Relaxed surfaces of AlCuF6 (C2/m)

Miller indices refer to the conventional cell with roughly a = 5.1 Å, b = 5.0 Å, c = 7.0 Å, beta = 105.8°. A slab's termination, or an adsorbate's site, needn't be the most stable one. Unless it was free, the lattice is the bulk crystal's, which may come from another functional.

A (10-1) slab (5 Al, 5 Cu and 30 F atoms), relaxed in r2SCAN+rVV10 with the first 14 atoms held:
40
Lattice="5.0625 0 0 0 7.6191 0 0 0 25.4167" pbc="T T F"
F 0 0.716 11.215
F 2.531 7.6 11.424
F 1.266 2.955 11.581
F 3.797 2.955 11.581
F 0 5.93 11.738
F 2.531 5.195 11.947
Al 2.531 3.546 12.708
Cu 0 7.356 12.708
F 2.531 1.898 13.47
F 0 1.163 13.679
F 1.266 4.137 13.836
F 3.797 4.137 13.836
F 2.531 7.112 13.993
F 0 6.377 14.202
F 0.333 4.369 6.704
F 2.708 0.594 6.825
F 2.242 2.994 7.607
Cu 1.402 4.576 8.012
Al 2.523 1.341 8.275
F 0.714 6.116 8.368
F 2.911 7.208 9.018
F 1.168 1.512 9.327
F 3.805 1.859 9.296
F 2.657 4.753 9.375
F 0.139 3.876 9.606
Cu 2.631 6.195 10.436
Al 0.006 2.404 10.458
Cu 2.631 0.897 14.981
Al 0.006 4.688 14.959
F 0.139 3.216 15.81
F 2.657 2.34 16.042
F 3.805 5.233 16.12
F 1.168 5.58 16.09
F 2.911 7.504 16.399
F 0.714 0.976 17.049
Al 2.523 5.751 17.141
Cu 1.402 2.516 17.404
F 2.242 4.099 17.81
F 2.708 6.499 18.591
F 0.333 2.724 18.713

A (111) slab (8 Al, 8 Cu and 48 F atoms), relaxed in r2SCAN+rVV10 with the first 24 atoms held:
64
Lattice="7.1809 0 0 1.1246 8.2164 0 0 0 25.9355" pbc="T T F"
F 3.041 1.091 11.363
F 6.632 1.091 11.363
Al 1.082 4.12 11.493
F 2.877 4.12 11.493
Al 4.672 4.12 11.493
F 6.468 4.12 11.493
F 2.713 7.149 11.623
F 6.303 7.149 11.623
F 1.018 5.573 12.58
F 4.608 5.573 12.58
F 1.071 3.096 12.968
F 4.662 3.096 12.968
Cu 1.634 7.204 12.968
Cu 5.224 7.204 12.968
F 1.125 0.619 13.355
F 4.715 0.619 13.355
F 4.145 7.259 14.312
F 7.735 7.259 14.312
Al 1.061 2.072 14.442
F 2.856 2.072 14.442
Al 4.651 2.072 14.442
F 6.446 2.072 14.442
F 2.691 5.101 14.572
F 6.282 5.101 14.572
F 4.673 5.798 6.976
F 1.14 7.191 7.148
F 1.286 4.663 7.46
F 6.849 2.888 8
Cu 1.386 2.967 7.977
F 3.103 3.006 8.168
F 1.412 1.178 8.455
Al 1.124 6.191 8.487
Al 4.704 6.14 8.583
F 2.913 6.171 8.737
F 6.495 6.152 8.667
F 5.333 0.991 8.767
F 4.575 7.747 9.412
F 1.054 7.593 9.723
Cu 0.411 1.057 9.949
Cu 4.161 1.052 10.022
F 1.088 5.089 9.997
F 4.704 5.099 10.01
F 1.091 2.669 10.371
F 4.753 2.677 10.423
F 0.98 3.515 15.513
F 4.642 3.523 15.565
F 1.029 1.093 15.926
F 4.645 1.103 15.939
Cu 1.572 5.14 15.914
Cu 5.322 5.135 15.986
F 5.804 6.815 16.213
F 2.283 6.662 16.523
F 2.82 0.021 17.198
F 7.581 5.201 17.168
F 6.419 0.04 17.268
Al 4.609 0.001 17.449
Al 1.029 0.052 17.353
F 4.321 5.014 17.48
F 2.629 3.186 17.768
F 6.065 3.304 17.935
Cu 4.347 3.225 17.958
F 4.447 1.529 18.476
F 5.717 7.218 18.787
F 1.06 0.394 18.96
